Relaxed surfaces of GaAlS3 (Cc)

Miller indices refer to the conventional cell with roughly a = 11.1 Å, b = 6.4 Å, c = 7.0 Å, beta = 121.2°. A slab's termination, or an adsorbate's site, needn't be the most stable one. Unless it was free, the lattice is the bulk crystal's, which may come from another functional.

A (10-1) slab (6 Al, 6 Ga and 18 S atoms), relaxed in r2SCAN+rVV10 with the first 10 atoms held:
30
Lattice="6.4022 0 0 0 9.613 0 0 0 23.1687" pbc="T T F"
S 3.743 0.465 10.456
S 5.86 5.271 10.456
Ga 5.978 0.837 10.994
Ga 3.626 5.644 10.994
S 2.627 3.765 11.532
S 0.574 8.572 11.532
Al 0.607 4.276 12.172
Al 2.594 9.083 12.172
S 5.835 2.391 12.713
S 3.768 7.197 12.713
S 0.59 4.736 6.879
S 2.611 9.543 6.879
S 3.877 3.293 7.807
S 5.727 8.099 7.807
Ga 0.704 0.133 7.874
Ga 2.498 4.94 7.874
Al 5.842 3.914 8.575
Al 3.761 8.721 8.575
S 0.533 1.949 9.247
S 2.668 6.755 9.247
S 2.715 0.972 13.882
S 0.486 5.779 13.882
Ga 0.452 1.361 14.595
Ga 2.749 6.168 14.595
Al 5.798 4.312 15.192
Al 3.806 9.119 15.192
S 3.655 4.253 15.254
S 5.948 9.059 15.254
S 0.536 2.837 16.267
S 2.665 7.644 16.267

A (010) slab (12 Al, 12 Ga and 36 S atoms), relaxed in r2SCAN+rVV10 with the first 20 atoms held:
60
Lattice="7.0311 0 0 -1.2439 9.5322 0 0 0 34.2812" pbc="T T F"
Ga 2.279 9.46 14.364
S 1.617 1.246 14.507
Al 5.425 3.185 14.547
S 3.482 4.394 14.482
S 5.504 7.528 14.514
Al 4.803 7.952 16.533
S 6.126 2.762 16.566
S 0.995 6.012 16.573
S 2.86 9.16 16.598
Ga 2.901 4.694 16.716
Ga 6.417 4.694 17.565
S 2.61 2.762 17.715
S 4.511 6.012 17.708
Al 1.288 7.952 17.748
S -0.655 9.16 17.683
Al 1.91 3.185 19.735
S 5.133 1.246 19.774
S -0.033 4.394 19.799
S 1.988 7.528 19.767
Ga 5.795 9.46 19.917
S 4.071 1.381 7.003
S 3.311 4.754 8.06
S 5.312 7.98 8.148
Ga 3.652 9.354 8.22
Al 4.529 3.017 8.41
S 6.235 2.807 9.757
Ga 2.795 4.838 10.215
S 0.844 6.094 10.172
Al 4.863 7.862 10.324
S 2.947 9.111 10.407
Ga 6.316 4.608 11.066
S 2.584 2.845 11.206
S -0.623 9.214 11.323
S 4.471 5.941 11.438
Al 1.255 7.939 11.426
Al 1.937 3.164 13.279
S -0.046 4.314 13.294
S 5.121 1.249 13.37
S 1.964 7.493 13.436
Ga 5.79 9.469 13.535
Ga 2.274 9.469 20.746
S 5.48 7.493 20.846
S 1.606 1.249 20.912
Al 5.453 3.164 21.002
S 3.469 4.314 20.988
S 0.955 5.941 22.843
Al 4.77 7.939 22.856
S 2.893 9.214 22.958
S 6.099 2.845 23.076
Ga 2.8 4.608 23.215
S -0.569 9.111 23.875
Al 1.347 7.862 23.957
Ga 6.31 4.838 24.066
S 4.359 6.094 24.109
S 2.72 2.807 24.524
Al 1.014 3.017 25.871
S 1.797 7.98 26.133
Ga 0.137 9.354 26.061
S -0.204 4.754 26.221
S 0.555 1.381 27.278
